Relaxed point defects in Y2Mn3Te3O18 (P321)

Each is one defect in a periodic cell, named by the atoms that it adds and removes. Nearby atoms may have rearranged, and its site needn't be the most stable one. Unless it was free, the lattice is the bulk crystal's, which may come from another functional.

One O vacancy (Mn9O53Te9Y6, net moment 9 μB), relaxed in r2SCAN+rVV10:
77
Lattice="4.3536 -7.5406 -4.8897 4.3536 7.5406 -4.8897 8.7071 0 4.8897" pbc="T T T"
Mn 7.243 -2.525 -7.332
Mn 7.239 2.504 -7.316
Mn 11.633 -0.04 -7.247
O 5.934 -3.47 -6.265
O 8.683 -3.234 -6.287
O 7.079 -1.022 -6.288
O 10.323 -0.896 -6.327
O 13.093 -0.724 -6.258
O 5.886 1.604 -6.253
O 8.583 1.898 -6.262
O 7.058 4.113 -6.253
O 11.53 1.514 -6.192
Y 4.324 2.467 -4.853
Y 13.045 2.494 -4.846
O 7.112 -4.2 -3.554
O 4.251 -4.336 -3.509
O 10.32 -4.106 -3.501
O 8.624 -1.967 -3.505
O 5.905 -1.687 -3.528
O 14.617 -1.653 -3.505
O 11.485 -1.621 -3.511
O 4.37 0.624 -3.474
O 13.06 0.631 -3.494
O 7.087 0.946 -3.472
O 10.361 0.866 -3.481
O 15.773 0.988 -3.479
O 8.661 3.179 -3.505
O 5.929 3.416 -3.51
O 11.408 3.399 -3.502
O 4.276 5.617 -3.511
O 7.138 5.955 -3.53
Te 5.753 -5.28 -2.527
Mn 7.221 -2.623 -2.48
Te 5.765 5.057 -2.484
Mn 11.603 -5.057 -2.424
Te 10.098 -2.486 -2.442
Te 5.864 -0.071 -2.437
Mn 2.888 -0.031 -2.415
Mn 11.587 -0.035 -2.44
Te 14.555 -0.017 -2.432
Te 10.104 2.423 -2.437
Mn 7.237 2.465 -2.442
Mn 11.584 5.003 -2.436
O 5.929 -3.614 -1.471
O 10.275 -5.946 -1.368
O 12.995 -5.658 -1.368
O 11.416 -3.451 -1.378
O 8.663 -3.282 -1.395
O 7.032 -1.126 -1.386
O 1.644 -0.912 -1.383
O 10.364 -0.936 -1.39
O 4.36 -0.715 -1.374
O 13.061 -0.695 -1.381
O 5.932 1.568 -1.372
O 11.484 1.557 -1.371
O 8.625 1.886 -1.379
O 10.277 4.048 -1.379
O 7.066 4.105 -1.396
O 13.001 4.297 -1.363
O 11.42 6.514 -1.395
O 2.782 1.558 -1.317
Y 4.402 -2.61 -0.071
Y 13.019 -2.556 -0.011
Y 4.409 2.525 0.015
Y 8.695 4.96 -0.001
O 10.256 -4.089 1.409
O 8.614 -1.924 1.412
O 5.901 -1.652 1.378
O 11.477 -1.605 1.398
O 4.329 0.664 1.423
O 10.394 0.89 1.422
O 7.069 0.987 1.393
O 8.681 3.183 1.405
O 11.434 3.394 1.409
Te 5.858 -0.021 2.438
Te 10.093 -2.475 2.464
Te 10.126 2.435 2.481
